Relaxed structures: Y2AsBr3

In Y2AsBr3, a fraction x of the Y atoms was replaced by In. Every composition used one cell of 12 atoms with 4 of these sites, and the atoms and the lattice relaxed.

YInAsBr3 (Pmmm), relaxed in PBEsol (VASP):
{"group": "Pmmm", "cell": {"a": 5.501, "b": 5.565, "c": 5.909}, "sites": [["As", "1g", 0, 0.5, 0.5], ["Br", "1a", 0, 0, 0], ["Br", "1d", 0.5, 0, 0.5], ["Br", "1f", 0.5, 0.5, 0], ["In", "1c", 0, 0, 0.5], ["Y", "1e", 0, 0.5, 0]]}

In2AsBr3 (P4/mmm), relaxed in PBEsol (VASP):
{"group": "P4/mmm", "cell": {"a": 5.643, "c": 5.463}, "sites": [["As", "1c", 0.5, 0.5, 0], ["Br", "1a", 0, 0, 0], ["Br", "2e", 0, 0.5, 0.5], ["In", "2f", 0, 0.5, 0]]}
